Relaxed structures: Fr2AsP2

One point defect at a time was put into Fr2AsP2: P vacancy; P-on-As antisite; Fr vacancy (8-fold site). The perfect cell has 30 atoms. Its lattice was held, and the atoms relaxed.

Fr2AsP2 (Fmmm), relaxed in r2SCAN:
{"group": "Fmmm", "cell": {"a": 9.858, "b": 10.396, "c": 15.426}, "sites": [["As", "8i", 0, 0, 0.3541], ["Fr", "8f", 0.25, 0.25, 0.25], ["Fr", "8h", 0, 0.2139, 0], ["P", "16n", 0.1982, 0, 0.4304]]}

Fr2AsP2 (Fmmm), relaxed in PBEsol:
{"group": "Fmmm", "cell": {"a": 9.659, "b": 10.182, "c": 15.222}, "sites": [["As", "8i", 0, 0, 0.3521], ["Fr", "8f", 0.25, 0.25, 0.25], ["Fr", "8h", 0, 0.2167, 0], ["P", "16n", 0.2023, 0, 0.4295]]}

A neutral P vacancy in Fr2AsP2 (Fmmm), 30-atom cell, spin-polarized, relaxed in r2SCAN:
29
Lattice="0 5.1978 -7.7131 0 5.1978 7.7131 14.7869 5.1978 0" pbc="T T T"
Fr 7.314 7.766 -3.905
Fr 2.49 7.841 -3.84
Fr 12.323 7.784 -3.845
As 4.967 10.396 -2.261
As 14.76 10.396 -2.259
As 9.856 5.198 -2.234
P 1.936 5.198 -1.096
P 7.903 5.198 -1.061
P 3.052 10.396 -1.086
P 12.81 10.396 -1.071
P 11.797 5.198 -1.041
Fr 4.985 2.975 -0.028
Fr 4.985 7.421 -0.028
Fr 14.769 7.423 0.002
Fr 9.834 8.176 0.048
Fr 9.834 12.615 0.048
Fr 14.769 13.368 0.002
P 1.952 5.198 1.048
P 3.026 10.396 1.024
P 7.891 5.198 1.087
P 11.792 5.198 1.104
P 6.886 10.396 1.101
P 12.823 10.396 1.077
As 0.002 5.198 2.239
As 4.946 10.396 2.234
As 9.835 5.198 2.28
Fr 7.314 7.827 3.809
Fr 2.49 7.752 3.873
Fr 12.323 7.81 3.868

A neutral P vacancy in Fr2AsP2 (Fmmm), 30-atom cell, spin-polarized, relaxed in PBEsol:
29
Lattice="0 5.0911 -7.6108 0 5.0911 7.6108 14.4879 5.0911 0" pbc="T T T"
Fr 7.16 7.601 -3.866
Fr 12.074 7.624 -3.795
Fr 2.45 7.686 -3.782
As 14.461 10.182 -2.258
As 9.657 5.091 -2.238
As 4.911 10.182 -2.214
P 1.937 5.091 -1.097
P 7.702 5.091 -1.065
P 2.965 10.182 -1.085
P 12.51 10.182 -1.069
P 11.599 5.091 -1.044
Fr 4.885 2.897 -0.026
Fr 4.885 7.285 -0.026
Fr 14.471 7.298 0.004
Fr 9.632 7.981 0.049
Fr 9.632 12.383 0.049
Fr 14.471 13.067 0.004
P 1.955 5.091 1.05
P 2.919 10.182 1.029
P 7.689 5.091 1.085
P 11.592 5.091 1.102
P 6.768 10.182 1.058
P 12.523 10.182 1.079
As 0.004 5.091 2.24
As 4.847 10.182 2.224
As 9.634 5.091 2.279
Fr 7.16 7.672 3.745
Fr 2.45 7.587 3.829
Fr 12.074 7.649 3.816

A neutral P-on-As antisite in Fr2AsP2 (Fmmm), 30-atom cell, relaxed in r2SCAN:
{"group": "Fmm2", "cell": {"a": 10.396, "b": 29.574, "c": 15.426}, "sites": [["As", "4a", 0, 0, 0.3142], ["As", "8c", 0, 0.1664, 0.5199], ["As", "8c", 0, 0.1665, 0.812], ["Fr", "8b", 0.25, 0.25, 0.4161], ["Fr", "8d", 0.2138, 0, 0.6669], ["Fr", "16e", 0.2134, 0.1663, 0.1661], ["Fr", "16e", 0.2477, 0.0821, 0.9171], ["P", "4a", 0, 0, 0.0281], ["P", "8c", 0, 0.0634, 0.097], ["P", "8c", 0, 0.0657, 0.2364], ["P", "8c", 0, 0.1004, 0.5965], ["P", "8c", 0, 0.1004, 0.7357], ["P", "8c", 0, 0.2324, 0.5963], ["P", "8c", 0, 0.2325, 0.7355]]}

A neutral P-on-As antisite in Fr2AsP2 (Fmmm), 30-atom cell, relaxed in PBEsol:
{"group": "Fmm2", "cell": {"a": 10.182, "b": 28.976, "c": 15.222}, "sites": [["As", "4a", 0, 0, 0.3164], ["As", "8c", 0, 0.1664, 0.5181], ["As", "8c", 0, 0.1665, 0.814], ["Fr", "8b", 0.25, 0.25, 0.4162], ["Fr", "8d", 0.2169, 0, 0.6668], ["Fr", "16e", 0.2163, 0.1663, 0.1662], ["Fr", "16e", 0.2479, 0.0822, 0.9171], ["P", "4a", 0, 0, 0.0259], ["P", "8c", 0, 0.0648, 0.0957], ["P", "8c", 0, 0.067, 0.2371], ["P", "8c", 0, 0.099, 0.5956], ["P", "8c", 0, 0.099, 0.7367], ["P", "8c", 0, 0.2339, 0.5955], ["P", "8c", 0, 0.234, 0.7366]]}

A neutral Fr vacancy (8-fold site) in Fr2AsP2 (Fmmm), 30-atom cell, spin-polarized, relaxed in r2SCAN:
{"group": "F222", "cell": {"a": 10.396, "b": 15.426, "c": 29.574}, "sites": [["As", "8f", 0, 0.1462, 0], ["As", "16k", 0.0091, 0.1461, 0.6661], ["Fr", "4d", 0.25, 0.25, 0.75], ["Fr", "8e", 0.2133, 0, 0.5], ["Fr", "8h", 0.25, 0.25, 0.0876], ["Fr", "8h", 0.25, 0.25, 0.5834], ["Fr", "16k", 0.2104, 0.0133, 0.1685], ["P", "16k", 0.0003, 0.0694, 0.066], ["P", "16k", 0.0076, 0.0684, 0.7317], ["P", "16k", 0.0099, 0.0684, 0.6002]]}

A neutral Fr vacancy (8-fold site) in Fr2AsP2 (Fmmm), 30-atom cell, spin-polarized, relaxed in PBEsol:
{"group": "F222", "cell": {"a": 10.182, "b": 15.222, "c": 28.976}, "sites": [["As", "8f", 0, 0.1481, 0], ["As", "16k", 0.0083, 0.1481, 0.6662], ["Fr", "4d", 0.25, 0.25, 0.75], ["Fr", "8e", 0.2151, 0, 0.5], ["Fr", "8h", 0.25, 0.25, 0.088], ["Fr", "8h", 0.25, 0.25, 0.5837], ["Fr", "16k", 0.2138, 0.012, 0.1685], ["P", "16k", 0.0002, 0.0702, 0.0674], ["P", "16k", 0.0076, 0.0694, 0.7332], ["P", "16k", 0.0097, 0.0696, 0.5988]]}
